Relaxed structures: Pnma Sn2S3(001) on R3m InGaZnO4(11-20)

3 cells of Sn2S3(001) on 2 of InGaZnO4(11-20), with [1-10] along [2-201]; the film is strained by +1.8% and −4.2% in the plane and +1.3% along its normal. The learned potential PET-MAD placed the film on the substrate, for up to three pairs of terminations. DFT then relaxed up to 6 Å on each side of the interface, with the rest of the substrate held and the rest of the film rigid, and the same atoms of each slab alone.

The interface (22 Ga, 22 In, 88 O, 72 S, 48 Sn and 22 Zn atoms), relaxed in r2SCAN+rVV10:
274
Lattice="-3.822 8.5737 0 -11.4659 0 0 0 0 60.48" pbc="T T F"
O -13.31 4.18 7.256
O -7.577 4.18 7.256
O -13.363 7.833 7.286
O -7.63 7.833 7.286
O -11.153 2.14 7.366
O -5.42 2.14 7.366
O -9.683 5.733 7.399
O -3.95 5.733 7.399
In -9.531 3.436 7.514
In -3.798 3.436 7.514
Ga -13.57 6.018 7.528
Ga -7.837 6.018 7.528
Zn -11.1 0.28 7.625
Zn -5.367 0.28 7.625
O -8.553 2 8.927
O -2.82 2 8.927
In -12.398 3.05 8.927
In -6.665 3.05 8.927
O -10.439 8.067 8.895
O -4.706 8.067 8.895
Zn -12.371 8.566 8.909
Zn -6.638 8.566 8.909
Ga -10.542 6.088 9.008
Ga -4.809 6.088 9.008
O -12.428 6.097 9.071
O -6.695 6.097 9.071
O -10.586 4.138 9.24
O -4.853 4.138 9.24
O -13.33 8.072 10.62
O -7.597 8.072 10.62
O -11.488 1.94 10.657
O -5.755 1.94 10.657
In -9.554 2.963 10.683
In -3.821 2.963 10.683
O -7.678 4.095 10.65
O -1.945 4.095 10.65
Ga -13.383 6.053 10.688
Ga -7.65 6.053 10.688
O -9.55 6.177 10.665
O -3.817 6.177 10.665
Zn -15.267 8.552 10.677
Zn -9.534 8.552 10.677
Zn -8.599 0.006 12.313
Zn -2.866 0.006 12.313
O -8.599 1.974 12.313
O -2.866 1.974 12.313
In -12.421 3.033 12.313
In -6.688 3.033 12.313
O -10.51 4.107 12.313
O -4.777 4.107 12.313
O -12.421 6.074 12.313
Ga -10.51 6.055 12.313
O -6.688 6.074 12.313
Ga -4.777 6.055 12.313
O -10.51 8.024 12.313
O -4.777 8.024 12.313
Zn -11.466 0.006 13.968
Zn -5.733 0.006 13.968
O -11.466 1.974 13.968
O -5.733 1.974 13.968
In -9.555 3.033 13.968
In -3.822 3.033 13.968
O -7.644 4.107 13.968
O -1.911 4.107 13.968
Ga -13.377 6.055 13.968
O -9.555 6.074 13.968
Ga -7.644 6.055 13.968
O -3.822 6.074 13.968
O -13.377 8.024 13.968
O -7.644 8.024 13.968
Zn -8.599 0.006 15.623
Zn -2.866 0.006 15.623
O -8.599 1.974 15.623
O -2.866 1.974 15.623
In -12.421 3.033 15.623
In -6.688 3.033 15.623
O -10.51 4.107 15.623
O -4.777 4.107 15.623
O -12.421 6.074 15.623
Ga -10.51 6.055 15.623
O -6.688 6.074 15.623
Ga -4.777 6.055 15.623
O -10.51 8.024 15.623
O -4.777 8.024 15.623
Zn -11.466 0.006 17.278
Zn -5.733 0.006 17.278
O -11.466 1.974 17.278
O -5.733 1.974 17.278
In -9.555 3.033 17.278
In -3.822 3.033 17.278
O -7.644 4.107 17.278
O -1.911 4.107 17.278
Ga -13.377 6.055 17.278
O -9.555 6.074 17.278
Ga -7.644 6.055 17.278
O -3.822 6.074 17.278
O -13.377 8.024 17.278
O -7.644 8.024 17.278
Zn -8.599 0.006 18.933
Zn -2.866 0.006 18.933
O -8.599 1.974 18.933
O -2.866 1.974 18.933
In -12.421 3.033 18.933
In -6.688 3.033 18.933
O -10.51 4.107 18.933
O -4.777 4.107 18.933
O -12.421 6.074 18.933
Ga -10.51 6.055 18.933
O -6.688 6.074 18.933
Ga -4.777 6.055 18.933
O -10.51 8.024 18.933
O -4.777 8.024 18.933
O -11.514 1.942 20.59
O -5.747 1.938 20.583
In -9.579 2.946 20.551
In -3.809 2.97 20.566
O -7.704 4.101 20.552
O -1.942 4.102 20.591
Ga -13.381 6.073 20.567
Ga -7.657 6.066 20.562
O -9.557 6.208 20.585
O -3.82 6.164 20.584
O -13.337 8.082 20.625
O -7.593 8.056 20.629
Zn -9.55 8.544 20.608
Zn -3.813 8.553 20.598
O -4.822 4.112 22.03
O -10.583 4.154 21.983
In -6.678 3.093 22.209
O -6.715 5.936 22.187
O -12.422 6.101 22.176
Ga -10.547 6.106 22.238
Ga -4.824 6.08 22.237
Zn -2.839 0.057 22.318
O -8.549 2.052 22.308
In -12.415 3.074 22.302
O -4.771 8.037 22.321
Zn -8.609 0.034 22.38
O -2.87 2.043 22.38
O -10.47 8.09 22.403
In -9.557 3.439 23.703
Ga -13.579 6.018 23.737
Zn -11.347 0.182 23.831
Zn -5.499 0.216 23.825
O -11.163 2.13 23.802
In -3.796 3.478 23.803
O -9.625 5.7 23.806
Ga -7.804 6.032 23.751
O -7.634 7.839 23.829
O -5.613 2.246 23.933
O -3.971 5.719 23.85
O -13.499 7.826 23.867
O -13.259 4.208 23.989
O -7.559 4.151 24.121
S -1.186 0.668 25.847
S -8.586 1.155 25.835
Sn -6.648 2.95 25.832
S -5.098 0.671 26.157
Sn -10.803 2.477 26.472
Sn -3.196 2.295 26.683
S -2.927 6.507 27.235
S -6.907 6.45 27.299
S -10.702 6.503 27.322
Sn -4.909 7.954 27.988
Sn -12.495 8.241 28.036
Sn -8.858 8.062 28.279
S -10.702 1.065 28.743
S -12.613 3.725 28.768
S -8.803 3.732 28.762
S -4.869 3.732 28.765
S -2.975 1.007 28.87
S -6.861 0.999 29.153
Sn -6.86 5.215 29.525
Sn -10.709 5.272 29.575
Sn -3 5.308 29.566
S -12.615 6.905 30.314
S -4.95 6.875 30.283
S -8.724 6.806 30.42
Sn -8.764 2.421 31.181
Sn -4.942 2.421 31.181
Sn -1.12 2.421 31.181
S -10.675 4.148 31.803
S -6.853 4.148 31.803
S -3.031 4.148 31.803
S -14.495 8.437 32.933
S -10.673 8.437 32.933
S -6.851 8.437 32.933
Sn -12.584 6.708 33.553
Sn -8.762 6.708 33.553
Sn -4.94 6.708 33.553
S -12.584 2.565 34.424
S -8.762 2.565 34.424
S -4.94 2.565 34.424
Sn -10.673 0.948 35.186
Sn -6.851 0.948 35.186
Sn -3.029 0.948 35.186
S -10.676 5.285 35.91
S -6.854 5.285 35.91
S -3.032 5.285 35.91
S -12.583 7.991 35.97
S -8.761 7.991 35.97
S -4.939 7.991 35.97
Sn -12.586 3.755 36.695
Sn -8.765 3.755 36.695
Sn -4.943 3.755 36.695
S -10.675 2.138 37.456
S -6.853 2.138 37.456
S -3.031 2.138 37.456
Sn -10.675 6.569 38.326
Sn -6.853 6.569 38.326
Sn -3.031 6.569 38.326
S -12.586 4.841 38.947
S -8.764 4.841 38.947
S -4.942 4.841 38.947
S -8.764 0.556 40.072
S -4.942 0.556 40.072
S -1.12 0.556 40.072
Sn -10.675 2.282 40.698
Sn -6.853 2.282 40.698
Sn -3.031 2.282 40.698
S -10.674 6.428 41.574
S -6.852 6.428 41.574
S -3.03 6.428 41.574
Sn -12.585 8.049 42.327
Sn -8.763 8.049 42.327
Sn -4.941 8.049 42.327
S -10.674 1.004 43.115
S -6.852 1.004 43.115
S -3.03 1.004 43.115
S -12.586 3.699 43.054
S -8.764 3.699 43.054
S -4.942 3.699 43.054
Sn -10.675 5.23 43.839
Sn -6.853 5.23 43.839
Sn -3.031 5.23 43.839
S -12.586 6.851 44.593
S -8.764 6.851 44.593
S -4.942 6.851 44.593
Sn -8.764 2.421 45.472
Sn -4.942 2.421 45.472
Sn -1.12 2.421 45.472
S -10.675 4.148 46.094
S -6.853 4.148 46.094
S -3.031 4.148 46.094
S -14.495 8.437 47.224
S -10.673 8.437 47.224
S -6.851 8.437 47.224
Sn -12.584 6.708 47.844
Sn -8.762 6.708 47.844
Sn -4.94 6.708 47.844
S -12.585 2.6 48.731
S -8.763 2.6 48.731
S -4.941 2.6 48.731
Sn -10.674 0.985 49.468
Sn -6.852 0.985 49.468
Sn -3.03 0.985 49.468
S -10.675 5.273 50.245
S -6.853 5.273 50.245
S -3.031 5.273 50.245
S -12.587 7.999 50.216
S -8.765 7.999 50.216
S -4.943 7.999 50.216
Sn -12.587 3.704 51.055
Sn -8.765 3.704 51.055
Sn -4.943 3.704 51.055
S -10.678 2.09 51.768
S -6.856 2.09 51.768
S -3.034 2.09 51.768
Sn -10.675 6.587 52.519
Sn -6.853 6.587 52.519
Sn -3.031 6.587 52.519
S -12.588 4.913 53.24
S -8.766 4.913 53.24
S -4.944 4.913 53.24

The strained slab of Pnma Sn2S3(001) alone (72 S and 48 Sn atoms), relaxed in r2SCAN+rVV10:
120
Lattice="-3.822 8.5737 0 -11.4659 0 0 0 0 40.96" pbc="T T F"
S -8.774 0.652 6.752
S -4.955 0.653 6.75
S -1.131 0.653 6.751
Sn -10.686 2.323 7.476
Sn -6.865 2.324 7.476
Sn -3.043 2.322 7.477
S -10.684 6.402 8.231
S -6.863 6.404 8.232
S -3.041 6.402 8.231
Sn -12.596 8.02 8.937
Sn -8.775 8.021 8.937
Sn -4.952 8.02 8.937
S -10.684 1.011 9.748
S -6.864 1.011 9.748
S -3.041 1.01 9.75
S -12.597 3.723 9.763
S -8.775 3.723 9.763
S -4.953 3.724 9.764
Sn -10.686 5.282 10.525
Sn -6.864 5.282 10.525
Sn -3.041 5.282 10.525
S -12.596 6.904 11.258
S -8.775 6.904 11.256
S -4.953 6.903 11.257
Sn -8.773 2.441 12.148
Sn -4.951 2.441 12.148
Sn -1.129 2.441 12.148
S -10.684 4.167 12.77
S -6.862 4.167 12.77
S -3.04 4.167 12.77
S -14.505 8.456 13.9
S -10.682 8.456 13.9
S -6.861 8.456 13.9
Sn -12.593 6.727 14.52
Sn -8.771 6.727 14.52
Sn -4.949 6.727 14.52
S -12.593 2.584 15.391
S -8.771 2.584 15.391
S -4.949 2.584 15.391
Sn -10.682 0.967 16.153
Sn -6.86 0.967 16.153
Sn -3.038 0.967 16.153
S -10.685 5.305 16.877
S -6.863 5.305 16.877
S -3.041 5.305 16.877
S -12.592 8.01 16.937
S -8.77 8.01 16.937
S -4.949 8.01 16.937
Sn -12.596 3.774 17.662
Sn -8.774 3.774 17.662
Sn -4.952 3.774 17.662
S -10.684 2.157 18.423
S -6.862 2.157 18.423
S -3.04 2.157 18.423
Sn -10.685 6.588 19.293
Sn -6.863 6.588 19.293
Sn -3.041 6.588 19.293
S -12.595 4.86 19.914
S -8.773 4.86 19.914
S -4.951 4.86 19.914
S -8.773 0.575 21.039
S -4.951 0.575 21.039
S -1.129 0.575 21.039
Sn -10.684 2.302 21.665
Sn -6.862 2.302 21.665
Sn -3.04 2.302 21.665
S -10.683 6.447 22.541
S -6.861 6.447 22.541
S -3.039 6.447 22.541
Sn -12.595 8.068 23.294
Sn -8.773 8.068 23.294
Sn -4.951 8.068 23.294
S -12.595 3.718 24.02
S -8.773 3.718 24.02
S -4.951 3.718 24.02
S -10.683 1.024 24.082
S -6.861 1.024 24.082
S -3.039 1.024 24.082
Sn -10.685 5.249 24.806
Sn -6.863 5.249 24.806
Sn -3.041 5.249 24.806
S -12.595 6.87 25.56
S -8.774 6.87 25.56
S -4.952 6.87 25.56
Sn -8.773 2.441 26.439
Sn -4.951 2.441 26.439
Sn -1.129 2.441 26.439
S -10.684 4.167 27.061
S -6.862 4.167 27.061
S -3.04 4.167 27.061
S -14.505 8.456 28.19
S -10.682 8.456 28.19
S -6.861 8.456 28.19
Sn -12.593 6.727 28.811
Sn -8.771 6.727 28.811
Sn -4.949 6.727 28.811
S -12.594 2.619 29.698
S -8.772 2.619 29.698
S -4.95 2.619 29.698
Sn -10.684 1.004 30.435
Sn -6.862 1.004 30.435
Sn -3.039 1.004 30.435
S -10.684 5.292 31.212
S -6.862 5.292 31.212
S -3.041 5.292 31.212
S -12.596 8.018 31.183
S -8.774 8.018 31.183
S -4.952 8.018 31.183
Sn -12.596 3.723 32.022
Sn -8.774 3.723 32.022
Sn -4.952 3.723 32.022
S -10.687 2.109 32.735
S -6.865 2.109 32.735
S -3.043 2.109 32.735
Sn -10.684 6.606 33.486
Sn -6.862 6.606 33.486
Sn -3.04 6.606 33.486
S -12.597 4.932 34.207
S -8.775 4.932 34.207
S -4.953 4.932 34.207
